Relaxed structures from a DFT study of the aqueous equilibrium [VOCl2(OH)(H2O)2] ⇌ [VO2Cl2]⁻ + 2 H2O + H⁺

They can include metastable forms and fragments. Learned potentials proposed many of the starting structures.

A dissolved species (2 Cl, 5 H, 4 O and 1 V atoms, singlet), relaxed in B3LYP-D4 in a continuum of water:
12
pbc="F F F"
V 0.89 -0.335 -0.116
Cl 1.278 1.84 0.566
Cl -0.38 -2.075 -0.95
O 2.19 -0.558 -0.959
O -0.2 0.717 -1.649
O 1.355 -1.119 1.397
O -1.108 0.052 1.075
H 0.661 -1.092 2.085
H -1.918 -0.341 0.712
H -0.428 1.642 -1.457
H -1.326 0.979 1.262
H -1.014 0.29 -1.965

A dissolved species (2 Cl, 1 H, 2 O and 1 V atoms, singlet), relaxed in B3LYP-D4 in a continuum of water:
6
pbc="F F F"
V -0.268 -0.025 0.193
Cl 0.123 -0.785 2.195
Cl -1.903 -1.142 -0.71
O -0.699 1.471 0.309
O 1.152 -0.143 -0.787
H 1.596 0.624 -1.2

A dissolved species (2 Cl, 3 H, 3 O and 1 V atoms, singlet), relaxed in B3LYP-D4 in a continuum of water:
9
pbc="F F F"
V -0.225 -0.096 -0.511
Cl 2.029 -0.035 -0.796
Cl -1.846 -0.582 1.007
O -0.426 -1.596 -1.407
O -0.831 0.954 -1.492
O 0.314 1.236 1.059
H 1.255 1.384 1.254
H -0.119 -2.441 -1.025
H -0.152 1.176 1.911

A dissolved species (2 Cl, 1 H, 2 O and 1 V atoms, singlet), relaxed in B3LYP-D4 in a continuum of water:
6
pbc="F F F"
V 0.091 0.232 -0.297
Cl -0.092 -1.378 -1.744
Cl 2.165 0.421 0.32
O -0.373 1.571 -0.955
O -0.962 -0.019 1.068
H -0.828 -0.827 1.608

A dissolved species with 12 outer waters (2 Cl, 29 H, 16 O and 1 V atoms, singlet), relaxed in B3LYP-D4 in a continuum of water:
48
pbc="F F F"
V 2.487 -1.122 1.316
Cl 3.069 1.113 1.782
Cl 1.55 -3.051 0.333
O 3.956 -1.694 1.354
O 2.62 -0.422 -0.687
O 1.93 -1.457 2.928
O 0.416 -0.299 0.972
H 1.002 -1.175 3.244
H -0.044 -0.575 0.142
H 2.251 0.494 -0.813
H 0.271 0.673 1.019
H 2.184 -0.961 -1.4
O 1.497 2.009 -1.169
H 2.155 2.72 -1.194
H 0.909 2.222 -0.403
O -0.226 2.393 0.917
H -1.19 2.163 0.899
H 0.003 2.63 1.843
O 0.754 2.686 3.494
H 1.544 2.186 3.214
H 1.094 3.556 3.752
O -0.375 -0.734 3.896
H -1.149 -0.811 3.283
H -0.6 -1.276 4.667
O -0.248 2.075 -3.334
H -1.085 1.743 -2.938
H 0.382 2.101 -2.576
O -2.5 -0.928 2.149
H -2.281 -1.709 1.584
H -3.325 -1.163 2.601
O 1.31 -1.588 -2.749
H 1.543 -2.474 -3.063
H 1.244 -1.007 -3.554
O 1.015 0.158 -4.781
H 0.493 0.865 -4.313
H 0.438 -0.16 -5.491
O -2.794 1.506 0.743
H -2.798 1.316 -0.222
H -2.721 0.629 1.181
O -0.933 -1.08 -1.289
H -1.343 -1.875 -0.892
H -0.191 -1.387 -1.864
O -1.71 -3.028 0.538
H -0.765 -3.227 0.688
H -2.162 -3.886 0.538
O -2.473 0.984 -1.999
H -1.967 0.149 -1.812
H -3.234 0.717 -2.535

A dissolved species with 12 outer waters (2 Cl, 29 H, 16 O and 1 V atoms, singlet), relaxed in B3LYP-D4 in a continuum of water:
48
pbc="F F F"
V -0.941 -1.188 1.28
Cl 1.146 -0.155 0.915
Cl -3.242 -1.5 1.392
O -0.602 -2.58 0.604
O -1.375 -0.259 -0.603
O -0.582 -1.503 2.942
O -1.542 0.902 1.948
H -0.507 -0.764 3.654
H -2.386 1.244 1.561
H -0.958 0.635 -0.765
H -0.894 1.626 1.794
H -2.33 -0.144 -0.842
O 0.163 3.018 1.307
H -0.3 3.868 1.35
H 0.142 2.749 0.357
O -0.347 -1.392 -2.948
H -0.758 -1.106 -2.1
H -1.081 -1.671 -3.515
O 5.861 -0.775 -1.104
H 6.244 0.03 -1.483
H 4.896 -0.708 -1.3
O 3.15 -0.631 -1.631
H 2.647 -0.519 -0.802
H 2.804 -1.49 -1.997
O 1.354 2.179 3.695
H 0.998 2.477 2.828
H 1.409 2.983 4.234
O 1.302 0.89 -3.102
H 0.689 0.135 -3.236
H 2.059 0.472 -2.63
O 1.977 -2.884 -2.588
H 1.841 -3.432 -1.781
H 1.108 -2.452 -2.746
O -3.812 1.951 0.841
H -3.924 1.437 0.011
H -3.647 2.861 0.553
O 1.567 -4.26 -0.203
H 1.252 -5.172 -0.299
H 0.795 -3.766 0.137
O -0.236 0.263 4.78
H -1.072 0.683 5.035
H 0.318 0.997 4.399
O -0.248 2.088 -1.246
H -0.871 2.653 -1.728
H 0.384 1.739 -1.934
O -3.909 0.275 -1.392
H -4.572 -0.433 -1.347
H -3.967 0.628 -2.295

A dissolved species (2 Cl, 2 O and 1 V atoms, charge -1, singlet), relaxed in B3LYP-D4 in a continuum of water:
5
pbc="F F F"
V 0.085 -0.027 -0.107
Cl 0.035 1.887 1.043
Cl -1.437 -1.443 0.709
O -0.231 0.27 -1.656
O 1.548 -0.686 0.011

A dissolved species (2 Cl, 2 H, 3 O and 1 V atoms, charge -1, singlet), relaxed in B3LYP-D4 in a continuum of water:
8
pbc="F F F"
V 0.549 0.497 0.352
Cl 1.893 -1.286 -0.455
Cl -1.502 1.631 0.726
O 1.357 1.711 -0.328
O 0.992 0.386 1.896
O -0.853 -0.69 -0.75
H -0.641 -1.624 -0.917
H -1.796 -0.626 -0.523

A dissolved species (2 Cl, 4 H, 4 O and 1 V atoms, charge -1, singlet), relaxed in B3LYP-D4 in a continuum of water:
11
pbc="F F F"
V -0.233 1.034 0.465
Cl 2.024 0.602 1.072
Cl -2.263 0.438 -0.609
O -0.321 -1.296 0.932
O -0.019 2.482 -0.212
O -0.821 1.328 1.939
O 0.587 0.016 -1.518
H -0.851 -1.789 0.285
H 1.388 -0.508 -1.355
H 0.559 -1.706 0.91
H -0.051 -0.602 -1.91

A dissolved species (2 Cl, 2 H, 3 O and 1 V atoms, charge -1, singlet), relaxed in B3LYP-D4 in a continuum of water:
8
pbc="F F F"
V 0.146 -0.086 -0.724
Cl -0.16 -0.574 -2.968
Cl -2.17 0.028 -0.42
O 0.989 -1.384 -0.272
O 1.119 1.194 -0.87
O -0.022 0.501 1.435
H -0.709 0.008 1.913
H 0.807 0.314 1.907

A dissolved species with 12 outer waters (2 Cl, 24 H, 14 O and 1 V atoms, charge -1, singlet), relaxed in B3LYP-D4 in a continuum of water:
41
pbc="F F F"
V -2.104 1.629 0.754
Cl -3.499 3.122 -0.101
Cl -2.995 0.672 2.555
O -1.786 0.493 -0.357
O -0.73 2.346 1.169
O -3.237 -0.914 -2.398
H -2.863 -0.372 -1.676
H -2.992 -1.837 -2.147
O 2.014 2.261 3.704
H 2.142 2.249 2.724
H 2.868 1.992 4.075
O 0.197 0.657 -2.384
H -0.337 0.407 -3.177
H -0.452 0.663 -1.651
O -0.585 -2.067 0.072
H 0.212 -1.962 -0.511
H -1.025 -1.195 0.01
O 2.044 2.073 0.945
H 2.308 1.122 0.888
H 1.064 2.076 0.955
O 2.116 2.629 -1.855
H 1.435 1.978 -2.132
H 2.17 2.502 -0.884
O 0.125 0.276 4.032
H -0.71 0.631 3.689
H 0.781 1.01 3.93
O 0.991 -1.765 2.387
H 0.629 -1.045 2.959
H 0.335 -1.893 1.665
O -1.515 -0.149 -4.39
H -2.179 -0.48 -3.731
H -1.195 -0.943 -4.845
O 2.821 -0.559 0.827
H 2.225 -1.032 1.472
H 3.729 -0.74 1.115
O 1.614 -1.542 -1.482
H 2.163 -1.193 -0.745
H 1.191 -0.745 -1.881
O -2.323 -3.408 -1.589
H -2.951 -3.927 -1.064
H -1.693 -3.022 -0.931

A dissolved species with 12 outer waters (2 Cl, 24 H, 14 O and 1 V atoms, charge -1, singlet), relaxed in B3LYP-D4 in a continuum of water:
41
pbc="F F F"
V 3.232 -1.088 -0.525
Cl 5.124 -0.737 -1.627
Cl 3.424 -0.388 1.566
O 2.028 -0.282 -1.241
O 2.884 -2.665 -0.528
O 0.071 -5.113 1.333
H 1.005 -4.906 1.581
H 0.023 -6.081 1.319
O 0.784 3.964 1.688
H 0.77 3.139 1.151
H 0.121 4.541 1.242
O -1.448 -0.108 0.853
H -2.341 0.214 0.657
H -1.213 -0.688 0.086
O -1.069 3.35 -1.563
H -0.478 2.758 -1.041
H -1.906 2.835 -1.649
O -1.126 5.405 0.225
H -1.202 4.684 -0.454
H -1.984 5.417 0.676
O -0.548 -1.446 -1.349
H -0.316 -2.408 -1.289
H 0.322 -0.997 -1.408
O 2.662 -4.299 1.814
H 3.326 -5.004 1.776
H 2.827 -3.759 1.015
O 0.433 -3.98 -1.182
H 0.218 -4.424 -0.328
H 1.33 -3.617 -1.036
O -2.444 -0.441 -3.028
H -1.755 -0.865 -2.456
H -3.117 -1.125 -3.163
O -0.093 3.293 4.198
H 0.193 3.534 3.281
H -1.003 2.978 4.096
O 0.461 1.726 0.091
H -0.233 1.109 0.433
H 1.097 1.149 -0.373
O -3.365 1.807 -1.772
H -3.627 1.554 -0.874
H -3.066 0.964 -2.198

A dissolved species with 12 outer waters (2 Cl, 28 H, 16 O and 1 V atoms, charge -1, singlet), relaxed in B3LYP-D4 in a continuum of water:
47
pbc="F F F"
V -0.206 1.199 1.805
Cl 2.182 1.383 1.9
Cl -2.392 0.541 1.068
O 0.202 -1.039 1.454
O -0.481 2.775 1.683
O -0.428 0.848 3.386
O 0.26 1.073 -0.416
H -0.092 -1.387 0.578
H 0.959 0.408 -0.618
H 1.137 -1.32 1.524
H -0.497 0.794 -0.994
O -0.525 -2.133 -0.987
H -1.074 -1.441 -1.418
H -1.137 -2.796 -0.585
O 2.968 -1.604 1.32
H 3.566 -2.236 1.747
H 3.169 -0.73 1.707
O -1.642 0.134 -2.127
H -1.489 0.421 -3.067
H -2.539 0.413 -1.894
O 1.584 2.933 -2.057
H 1.059 2.426 -1.399
H 2.167 2.24 -2.449
O -0.196 3.47 -4.037
H 0.478 3.316 -3.322
H 0.28 3.935 -4.741
O 2.009 -0.993 -1.232
H 1.211 -1.562 -1.265
H 2.485 -1.277 -0.423
O -0.853 -1.651 4.514
H -0.043 -2.173 4.411
H -0.634 -0.772 4.125
O -1.11 2.863 5.139
H -1.171 2.437 6.006
H -0.866 2.133 4.524
O -2.739 -2.29 2.554
H -2.07 -2.183 3.27
H -2.71 -1.426 2.094
O 3.085 0.798 -3.022
H 2.706 0.093 -2.447
H 2.845 0.543 -3.926
O -1.129 0.992 -4.643
H -0.411 0.48 -5.045
H -0.75 1.897 -4.49
O -2.024 -3.91 0.458
H -2.854 -4.251 0.094
H -2.289 -3.368 1.245

A dissolved species with 12 outer waters (2 Cl, 28 H, 16 O and 1 V atoms, charge -1, singlet), relaxed in B3LYP-D4 in a continuum of water:
47
pbc="F F F"
V -0.602 -0.189 1.554
Cl 1.504 0.638 2.143
Cl -2.252 -1.845 0.952
O 0.225 -2.027 2.679
O -0.99 0.918 0.435
O -1.399 0.273 2.893
O 0.584 -1.267 -0.09
H -0.408 -2.759 2.612
H 1.137 -2.024 0.206
H 1.064 -2.376 2.295
H 0.073 -1.552 -0.889
O 1.447 -0.325 -3.773
H 0.728 -0.909 -3.449
H 1.97 -0.14 -2.96
O 2.401 -2.835 1.206
H 3.166 -2.243 0.979
H 2.695 -3.743 1.046
O -0.132 1.976 -3.527
H -0.957 1.577 -3.182
H 0.44 1.196 -3.722
O 0.933 2.5 -1.032
H 0.559 2.402 -1.944
H 0.305 2.011 -0.463
O -2.137 0.618 -2.074
H -1.726 0.799 -1.2
H -3.048 0.32 -1.846
O -1.726 -1.191 5.242
H -1.589 -0.686 4.411
H -1.101 -1.927 5.175
O 2.577 0.224 -1.257
H 1.866 -0.31 -0.826
H 2.231 1.139 -1.157
O -4.458 -0.441 -0.989
H -3.894 -0.909 -0.34
H -4.876 -1.149 -1.505
O -0.668 -1.638 -2.478
H -1.213 -2.407 -2.7
H -1.291 -0.868 -2.406
O 1.342 5.075 -0.162
H 1.2 4.151 -0.48
H 2.286 5.119 0.051
O 4.338 -1.057 0.455
H 4.562 -0.495 1.212
H 3.801 -0.479 -0.139
O -3.055 2.505 2.69
H -3.433 2.63 3.573
H -2.476 1.717 2.782
